Relaxed surfaces of AsSc4Te3 (P63/mmc)

Miller indices refer to the conventional cell with roughly a = 4.1 Å, c = 26.6 Å. A slab's termination, or an adsorbate's site, needn't be the most stable one. Unless it was free, the lattice is the bulk crystal's, which may come from another functional.

A (10-10) slab (6 As, 24 Sc and 18 Te atoms), relaxed in RPBE:
48
Lattice="4.1063 0 0 0 27.4744 0 0 0 26.7538" pbc="T T F"
Te 2.053 17.094 7.518
Te 2.053 24.118 7.518
Sc 0 18.68 8.894
Sc 0 22.532 8.894
Sc 0 15.368 9.021
Sc 0 25.844 9.021
Te 2.053 6.869 9.445
As 2.053 13.792 9.816
As 2.053 27.419 9.816
Te 2.053 20.606 9.915
Sc 0 5.278 10.885
Sc 0 8.459 10.885
Sc 0 1.234 11.058
Sc 0 12.503 11.058
Te 0 17.108 11.307
Te 0 24.104 11.307
Te 2.053 3.341 11.873
Te 2.053 10.396 11.873
Sc 2.053 15.164 12.324
Sc 2.053 26.048 12.324
Sc 2.053 18.864 12.404
Sc 2.053 22.347 12.404
Te 0 6.869 13.252
As 0 0 13.377
As 0 13.737 13.377
Te 0 20.606 13.502
Sc 2.053 5.127 14.35
Sc 2.053 8.61 14.35
Sc 2.053 1.427 14.43
Sc 2.053 12.31 14.43
Te 2.053 17.079 14.881
Te 2.053 24.133 14.881
Te 0 3.371 15.447
Te 0 10.366 15.447
Sc 0 14.972 15.696
Sc 0 26.24 15.696
Sc 0 19.015 15.869
Sc 0 22.196 15.869
Te 2.053 6.869 16.839
As 2.053 0.055 16.937
As 2.053 13.682 16.937
Te 2.053 20.606 17.309
Sc 0 1.63 17.733
Sc 0 12.107 17.733
Sc 0 4.943 17.86
Sc 0 8.795 17.86
Te 2.053 3.357 19.235
Te 2.053 10.38 19.235

A (10-10) slab with H added as an adsorbate (12 As, 1 H, 48 Sc and 36 Te atoms), relaxed in RPBE with the first 76 atoms held:
97
Lattice="8.2125 0 0 0 27.4744 0 0 0 26.7538" pbc="T T F"
Te 2.053 17.094 6.268
Te 6.159 17.094 6.268
Te 2.053 24.118 6.268
Te 6.159 24.118 6.268
Sc 0 18.68 7.644
Sc 4.106 18.68 7.644
Sc 0 22.532 7.644
Sc 4.106 22.532 7.644
Sc 0 15.368 7.771
Sc 4.106 15.368 7.771
Sc 0 25.844 7.771
Sc 4.106 25.844 7.771
Te 2.053 6.869 8.195
Te 6.159 6.869 8.195
As 2.053 13.792 8.566
As 6.159 13.792 8.566
As 2.053 27.419 8.566
As 6.159 27.419 8.566
Te 2.053 20.606 8.665
Te 6.159 20.606 8.665
Sc 0 5.278 9.635
Sc 4.106 5.278 9.635
Sc 0 8.459 9.635
Sc 4.106 8.459 9.635
Sc 0 1.234 9.808
Sc 4.106 1.234 9.808
Sc 0 12.503 9.808
Sc 4.106 12.503 9.808
Te 0 17.108 10.057
Te 4.106 17.108 10.057
Te 0 24.104 10.057
Te 4.106 24.104 10.057
Te 2.053 3.341 10.623
Te 6.159 3.341 10.623
Te 2.053 10.396 10.623
Te 6.159 10.396 10.623
Sc 2.053 15.164 11.074
Sc 6.159 15.164 11.074
Sc 2.053 26.048 11.074
Sc 6.159 26.048 11.074
Sc 2.053 18.864 11.154
Sc 6.159 18.864 11.154
Sc 2.053 22.347 11.154
Sc 6.159 22.347 11.154
Te 0 6.869 12.002
Te 4.106 6.869 12.002
As 0 0 12.127
As 4.106 0 12.127
As 0 13.737 12.127
As 4.106 13.737 12.127
Te 0 20.606 12.252
Te 4.106 20.606 12.252
Sc 2.053 5.127 13.1
Sc 6.159 5.127 13.1
Sc 2.053 8.61 13.1
Sc 6.159 8.61 13.1
Sc 2.053 1.427 13.18
Sc 6.159 1.427 13.18
Sc 2.053 12.31 13.18
Sc 6.159 12.31 13.18
Te 2.053 17.079 13.631
Te 6.159 17.079 13.631
Te 2.053 24.133 13.631
Te 6.159 24.133 13.631
Te 0 3.371 14.197
Te 4.106 3.371 14.197
Te 0 10.366 14.197
Te 4.106 10.366 14.197
Sc 0 14.972 14.446
Sc 4.106 14.972 14.446
Sc 0 26.24 14.446
Sc 4.106 26.24 14.446
Sc 0 19.015 14.619
Sc 4.106 19.015 14.619
Sc 0 22.196 14.619
Sc 4.106 22.196 14.619
Te 2.093 6.869 15.515
Te 6.12 6.869 15.515
As 2.05 0.061 15.691
As 6.162 0.061 15.691
As 2.05 13.676 15.691
As 6.162 13.676 15.691
Te 2.053 20.606 16.06
Te 6.159 20.606 16.06
Sc 4.106 1.646 16.486
Sc 0 1.657 16.483
Sc 0 12.08 16.483
Sc 4.106 12.091 16.486
Sc 4.106 4.955 16.604
Sc 4.106 8.782 16.604
Sc 0 5.161 16.755
Sc 0 8.577 16.755
H 0 6.869 17.842
Te 2.048 3.386 17.963
Te 6.164 3.386 17.963
Te 2.048 10.352 17.963
Te 6.164 10.352 17.963

A (10-10) slab with OH added as an adsorbate (12 As, 1 H, 1 O, 48 Sc and 36 Te atoms), relaxed in RPBE with the first 76 atoms held:
98
Lattice="8.2125 0 0 0 27.4744 0 0 0 26.7538" pbc="T T F"
Te 2.053 17.094 6.268
Te 6.159 17.094 6.268
Te 2.053 24.118 6.268
Te 6.159 24.118 6.268
Sc 0 18.68 7.644
Sc 4.106 18.68 7.644
Sc 0 22.532 7.644
Sc 4.106 22.532 7.644
Sc 0 15.368 7.771
Sc 4.106 15.368 7.771
Sc 0 25.844 7.771
Sc 4.106 25.844 7.771
Te 2.053 6.869 8.195
Te 6.159 6.869 8.195
As 2.053 13.792 8.566
As 6.159 13.792 8.566
As 2.053 27.419 8.566
As 6.159 27.419 8.566
Te 2.053 20.606 8.665
Te 6.159 20.606 8.665
Sc 0 5.278 9.635
Sc 4.106 5.278 9.635
Sc 0 8.459 9.635
Sc 4.106 8.459 9.635
Sc 0 1.234 9.808
Sc 4.106 1.234 9.808
Sc 0 12.503 9.808
Sc 4.106 12.503 9.808
Te 0 17.108 10.057
Te 4.106 17.108 10.057
Te 0 24.104 10.057
Te 4.106 24.104 10.057
Te 2.053 3.341 10.623
Te 6.159 3.341 10.623
Te 2.053 10.396 10.623
Te 6.159 10.396 10.623
Sc 2.053 15.164 11.074
Sc 6.159 15.164 11.074
Sc 2.053 26.048 11.074
Sc 6.159 26.048 11.074
Sc 2.053 18.864 11.154
Sc 6.159 18.864 11.154
Sc 2.053 22.347 11.154
Sc 6.159 22.347 11.154
Te 0 6.869 12.002
Te 4.106 6.869 12.002
As 0 0 12.127
As 4.106 0 12.127
As 0 13.737 12.127
As 4.106 13.737 12.127
Te 0 20.606 12.252
Te 4.106 20.606 12.252
Sc 2.053 5.127 13.1
Sc 6.159 5.127 13.1
Sc 2.053 8.61 13.1
Sc 6.159 8.61 13.1
Sc 2.053 1.427 13.18
Sc 6.159 1.427 13.18
Sc 2.053 12.31 13.18
Sc 6.159 12.31 13.18
Te 2.053 17.079 13.631
Te 6.159 17.079 13.631
Te 2.053 24.133 13.631
Te 6.159 24.133 13.631
Te 0 3.371 14.197
Te 4.106 3.371 14.197
Te 0 10.366 14.197
Te 4.106 10.366 14.197
Sc 0 14.972 14.446
Sc 4.106 14.972 14.446
Sc 0 26.24 14.446
Sc 4.106 26.24 14.446
Sc 0 19.015 14.619
Sc 4.106 19.015 14.619
Sc 0 22.196 14.619
Sc 4.106 22.196 14.619
Te 2.018 6.869 15.517
Te 6.197 6.869 15.516
As 2.058 0.06 15.691
As 6.155 0.06 15.692
As 2.058 13.677 15.691
As 6.155 13.678 15.692
Te 2.053 20.606 16.06
Te 6.159 20.606 16.06
Sc 0 1.639 16.481
Sc 4.106 1.66 16.478
Sc 0 12.098 16.481
Sc 4.106 12.077 16.478
Sc 0.001 4.96 16.592
Sc 0.001 8.777 16.592
Sc 4.108 5.188 16.879
Sc 4.108 8.549 16.879
Te 2.048 3.376 17.976
Te 6.167 3.376 17.977
Te 2.048 10.361 17.976
Te 6.167 10.361 17.977
O 4.103 6.869 18.169
H 4.101 6.869 19.138

A (10-10) slab (12 As, 48 Sc and 36 Te atoms), relaxed in RPBE with the first 76 atoms held:
96
Lattice="8.2125 0 0 0 27.4744 0 0 0 26.7538" pbc="T T F"
Te 2.053 17.094 6.268
Te 6.159 17.094 6.268
Te 2.053 24.118 6.268
Te 6.159 24.118 6.268
Sc 0 18.68 7.644
Sc 4.106 18.68 7.644
Sc 0 22.532 7.644
Sc 4.106 22.532 7.644
Sc 0 15.368 7.771
Sc 4.106 15.368 7.771
Sc 0 25.844 7.771
Sc 4.106 25.844 7.771
Te 2.053 6.869 8.195
Te 6.159 6.869 8.195
As 2.053 13.792 8.566
As 6.159 13.792 8.566
As 2.053 27.419 8.566
As 6.159 27.419 8.566
Te 2.053 20.606 8.665
Te 6.159 20.606 8.665
Sc 0 5.278 9.635
Sc 4.106 5.278 9.635
Sc 0 8.459 9.635
Sc 4.106 8.459 9.635
Sc 0 1.234 9.808
Sc 4.106 1.234 9.808
Sc 0 12.503 9.808
Sc 4.106 12.503 9.808
Te 0 17.108 10.057
Te 4.106 17.108 10.057
Te 0 24.104 10.057
Te 4.106 24.104 10.057
Te 2.053 3.341 10.623
Te 6.159 3.341 10.623
Te 2.053 10.396 10.623
Te 6.159 10.396 10.623
Sc 2.053 15.164 11.074
Sc 6.159 15.164 11.074
Sc 2.053 26.048 11.074
Sc 6.159 26.048 11.074
Sc 2.053 18.864 11.154
Sc 6.159 18.864 11.154
Sc 2.053 22.347 11.154
Sc 6.159 22.347 11.154
Te 0 6.869 12.002
Te 4.106 6.869 12.002
As 0 0 12.127
As 4.106 0 12.127
As 0 13.737 12.127
As 4.106 13.737 12.127
Te 0 20.606 12.252
Te 4.106 20.606 12.252
Sc 2.053 5.127 13.1
Sc 6.159 5.127 13.1
Sc 2.053 8.61 13.1
Sc 6.159 8.61 13.1
Sc 2.053 1.427 13.18
Sc 6.159 1.427 13.18
Sc 2.053 12.31 13.18
Sc 6.159 12.31 13.18
Te 2.053 17.079 13.631
Te 6.159 17.079 13.631
Te 2.053 24.133 13.631
Te 6.159 24.133 13.631
Te 0 3.371 14.197
Te 4.106 3.371 14.197
Te 0 10.366 14.197
Te 4.106 10.366 14.197
Sc 0 14.972 14.446
Sc 4.106 14.972 14.446
Sc 0 26.24 14.446
Sc 4.106 26.24 14.446
Sc 0 19.015 14.619
Sc 4.106 19.015 14.619
Sc 0 22.196 14.619
Sc 4.106 22.196 14.619
Te 2.053 6.869 15.584
Te 6.159 6.869 15.584
As 2.053 0.056 15.688
As 6.16 0.056 15.687
As 2.053 13.681 15.688
As 6.16 13.681 15.687
Te 2.053 20.606 16.059
Te 6.159 20.606 16.059
Sc 0 1.631 16.484
Sc 4.106 1.631 16.485
Sc 0 12.106 16.484
Sc 4.106 12.106 16.485
Sc 0 4.947 16.605
Sc 4.106 4.946 16.605
Sc 0 8.79 16.605
Sc 4.106 8.791 16.605
Te 2.053 3.368 17.978
Te 6.159 3.368 17.978
Te 2.053 10.369 17.978
Te 6.159 10.369 17.978
